Relaxed crystal structures

CsCu6O8 (Pmmm), relaxed in r2SCAN:
{"group": "Pmmm", "cell": {"a": 5.531, "b": 5.116, "c": 7.794}, "sites": [["Cs", "1c", 0, 0, 0.5], ["Cu", "2i", 0.2513, 0, 0], ["Cu", "2r", 0, 0.5, 0.1703], ["Cu", "2t", 0.5, 0.5, 0.1755], ["O", "8A", 0.2495, 0.2594, 0.1784]]}

CsCu6O8 (Immm), relaxed in r2SCAN:
{"group": "Immm", "cell": {"a": 9.729, "b": 12.692, "c": 5.376}, "sites": [["Cs", "2a", 0, 0, 0], ["Cu", "4h", 0, 0.2018, 0.5], ["Cu", "8n", 0.2304, 0.2561, 0], ["O", "16o", 0.1452, 0.192, 0.269]]}

KCu6O8 (Pmmm), relaxed in r2SCAN:
{"group": "Pmmm", "cell": {"a": 5.518, "b": 5.118, "c": 6.904}, "sites": [["K", "1c", 0, 0, 0.5], ["Cu", "2i", 0.2505, 0, 0], ["Cu", "2r", 0, 0.5, 0.1922], ["Cu", "2t", 0.5, 0.5, 0.2009], ["O", "8A", 0.248, 0.259, 0.2016]]}

CsCu6O8 (Pmmm), relaxed in r2SCAN:
{"group": "Pmmm", "cell": {"a": 8.298, "b": 5.115, "c": 15.737}, "sites": [["Cs", "1a", 0, 0, 0], ["Cs", "2j", 0.271, 0, 0.5], ["Cu", "2s", 0.5, 0, 0.2592], ["Cu", "4w", 0.1663, 0, 0.249], ["Cu", "2r", 0, 0.5, 0.1652], ["Cu", "4x", 0.3336, 0.5, 0.1675], ["Cu", "2r", 0, 0.5, 0.3352], ["Cu", "4x", 0.3341, 0.5, 0.3391], ["O", "4v", 0.5, 0.2606, 0.1715], ["O", "8A", 0.1662, 0.2603, 0.1611], ["O", "4v", 0.5, 0.2571, 0.3486], ["O", "8A", 0.1662, 0.259, 0.3377]]}

RbCu6O8 (Pmmm), relaxed in r2SCAN:
{"group": "Pmmm", "cell": {"a": 11.063, "b": 5.119, "c": 14.868}, "sites": [["Rb", "1a", 0, 0, 0], ["Rb", "1d", 0.5, 0, 0.5], ["Rb", "2j", 0.1948, 0, 0.5], ["Cu", "4w", 0.1247, 0, 0.2468], ["Cu", "4w", 0.3739, 0, 0.2604], ["Cu", "2r", 0, 0.5, 0.1587], ["Cu", "4x", 0.2506, 0.5, 0.1613], ["Cu", "2t", 0.5, 0.5, 0.1694], ["Cu", "2r", 0, 0.5, 0.3381], ["Cu", "4x", 0.2496, 0.5, 0.3437], ["Cu", "2t", 0.5, 0.5, 0.3515], ["O", "8A", 0.1246, 0.2604, 0.154], ["O", "8A", 0.3751, 0.2618, 0.168], ["O", "8A", 0.125, 0.2584, 0.3408], ["O", "8A", 0.3721, 0.2574, 0.355]]}

CsCu6O8 (P4/m), relaxed in r2SCAN:
{"group": "P4/m", "cell": {"a": 6.042, "c": 5.519}, "sites": [["Cs", "1c", 0.5, 0.5, 0], ["Cu", "2e", 0, 0.5, 0], ["Cu", "2f", 0, 0.5, 0.5], ["Cu", "2g", 0, 0, 0.2535], ["O", "8l", 0.0717, 0.3093, 0.2512]]}

CsCu6O8 (Cmmm), relaxed in r2SCAN:
{"group": "Cmmm", "cell": {"a": 5.527, "b": 10.231, "c": 7.808}, "sites": [["Cs", "2d", 0, 0, 0.5], ["Cu", "4g", 0.2492, 0, 0], ["Cu", "8n", 0, 0.2512, 0.1727], ["O", "16r", 0.2485, 0.1296, 0.1782]]}
